Relaxed structures: In0.0625Ga0.9375As/In0.0625Ga0.9375As0.75Sb0.25 on GaAs(001)

Each layer is strained to the substrate's lattice, and an alloy is one quasirandom cell.

A superlattice of the two layers (As43Ga44In4Sb5), relaxed in r2SCAN:
96
Lattice="7.9917 0 0 0 7.9917 0 0 0 34.8692" pbc="T T T"
Ga 0.006 3.996 0.663
Ga 3.994 4.004 0.744
Ga 4.017 7.979 0.737
In 7.972 7.991 0.689
As 1.981 3.999 2.135
As 6.014 4 2.13
As 2.076 7.987 2.203
As 5.916 7.987 2.239
Ga 2.007 2.01 3.577
Ga 5.986 2.022 3.588
Ga 2.004 5.98 3.585
Ga 5.99 5.97 3.595
As 0.003 2 4.992
As 3.994 2.014 5.004
As 0.003 5.992 5
As 3.994 5.978 5.007
Ga 0 0.002 6.414
Ga 3.996 0 6.41
Ga 0.002 3.994 6.418
Ga 3.994 3.995 6.415
As 1.997 0.001 7.836
As 5.995 0.001 7.836
As 2.011 3.995 7.82
As 5.981 3.995 7.821
Ga 2.011 2.011 9.242
Ga 5.98 2.008 9.245
Ga 2.01 5.982 9.241
Ga 5.981 5.984 9.244
As 0.002 2.086 10.621
As 0.001 5.907 10.622
As 3.993 1.989 10.686
As 3.992 6.003 10.683
In 0.013 0.002 12.141
Ga 3.984 -0.001 12.128
Ga 3.997 3.997 12.088
Ga 7.988 3.996 12.13
As 2.024 3.996 13.531
As 5.965 3.996 13.537
As 5.894 0.001 13.622
As 2.097 0.001 13.666
Ga 2.04 2.042 15.014
Ga 5.946 2.012 14.989
Ga 2.04 5.951 15.011
Ga 5.947 5.981 14.986
As 7.977 2.068 16.34
As 7.977 5.925 16.333
As 4.005 2.003 16.487
As 4.005 5.99 16.484
Ga 7.906 4.001 17.805
Ga 4.066 3.998 17.886
In 0.021 7.989 17.9
Ga 3.989 7.991 17.932
As 6.009 4 19.337
Sb 1.967 4.001 19.384
As 5.919 7.988 19.41
As 2.082 7.988 19.476
Ga 5.997 2.008 20.778
Ga 5.983 5.983 20.795
Ga 1.996 1.934 20.934
Ga 2.005 6.057 20.951
As 4.051 1.999 22.248
As 7.937 1.984 22.286
As 4.048 5.994 22.297
As 7.934 6.009 22.288
Ga 4.086 0.027 23.682
Ga 7.88 -0.001 23.723
Ga 4.081 3.97 23.669
Ga 7.898 3.998 23.709
Sb 2.006 0.022 25.231
As 5.965 0.024 25.207
Sb 2.025 3.977 25.217
As 5.959 3.977 25.201
Ga 5.906 6.005 26.584
Ga 5.971 1.991 26.674
Ga 2.13 5.987 26.804
Ga 2.004 2.009 26.882
As 4.051 1.967 28.225
As 7.924 2.047 28.165
Sb 7.947 5.938 28.159
As 4.085 6.028 28.226
Ga 4.108 3.993 29.585
Ga 4.042 0.006 29.735
Ga 7.864 3.902 29.714
In 7.982 0.081 29.842
Sb 2.036 3.977 31.127
As 5.937 3.971 31.189
As 2.132 0.014 31.29
As 5.884 0.011 31.333
Ga 2.071 1.96 32.74
Ga 5.928 2.033 32.693
Ga 5.95 5.949 32.657
Ga 2.044 6.03 32.705
As 7.985 2.077 34.026
As 7.982 5.914 34.023
As 4.011 2.003 34.215
As 4.009 5.982 34.171
